Relaxed crystal structures

KMnTe2 (I-4m2), relaxed in HSE06:
{"group": "I-4m2", "cell": {"a": 4.194, "c": 15.838}, "sites": [["K", "2a", 0, 0, 0], ["Mn", "2c", 0, 0.5, 0.25], ["Te", "4e", 0, 0, 0.3584]]}

NaMnTe2 (P-3m1), relaxed in r2SCAN:
{"group": "P-3m1", "cell": {"a": 4.075, "c": 7.546}, "sites": [["Mn", "1a", 0, 0, 0], ["Na", "1b", 0, 0, 0.5], ["Te", "2d", "1/3", "2/3", 0.2074]]}

Mn3Si2Te6 (P-31c), relaxed in r2SCAN:
{"group": "P-31c", "cell": {"a": 7.065, "c": 14.279}, "sites": [["Mn", "4f", "1/3", "2/3", -0.0003], ["Mn", "2c", "1/3", "2/3", 0.25], ["Si", "4e", 0, 0, 0.0814], ["Te", "12i", 0.3439, -0.0017, 0.1264]]}

Ag2MnGaTe4 (I-4), relaxed in r2SCAN:
{"group": "I-4", "cell": {"a": 6.303, "c": 12.396}, "sites": [["Ag", "2a", 0, 0, 0], ["Ag", "2c", 0, 0.5, 0.25], ["Mn", "2b", 0, 0, 0.5], ["Ga", "2d", 0, 0.5, 0.75], ["Te", "8g", 0.2654, 0.2461, 0.1263]]}

Ag2MnGaTe4 (P2221), relaxed in r2SCAN:
{"group": "P222_1", "cell": {"a": 6.377, "b": 12.329, "c": 6.262}, "sites": [["Ag", "2c", 0, 0.1254, 0.25], ["Ag", "2d", 0.5, 0.3756, 0.25], ["Mn", "2d", 0.5, 0.8735, 0.25], ["Ga", "2c", 0, 0.6245, 0.25], ["Te", "2a", 0.2652, 0, 0], ["Te", "2b", 0.2343, 0.5, 0], ["Te", "4e", 0.2462, 0.2525, 0.5158]]}

Ag2MnGaTe4 (Pmn21), relaxed in r2SCAN:
{"group": "Pmn2_1", "cell": {"a": 7.798, "b": 7.896, "c": 7.282}, "sites": [["Ag", "4b", 0.2407, 0.3095, 0.995], ["Ga", "2a", 0, 0.8197, 0.02], ["Mn", "2a", 0, 0.4531, 0.6818], ["Te", "4b", 0.2417, 0.3512, 0.3795], ["Te", "2a", 0, 0.8963, 0.3632], ["Te", "2a", 0, 0.1117, 0.8201]]}

Ag2MnGaTe4 (Pmn21), relaxed in r2SCAN:
{"group": "Pmn2_1", "cell": {"a": 8.595, "b": 7.756, "c": 7.398}, "sites": [["Ag", "4b", 0.2484, 0.3287, 0], ["Ga", "2a", 0, 0.8352, -0.0137], ["Mn", "2a", 0, 0.1558, 0.4873], ["Te", "4b", 0.2523, 0.3322, 0.3731], ["Te", "2a", 0, 0.8392, 0.3443], ["Te", "2a", 0, 0.1495, 0.8513]]}
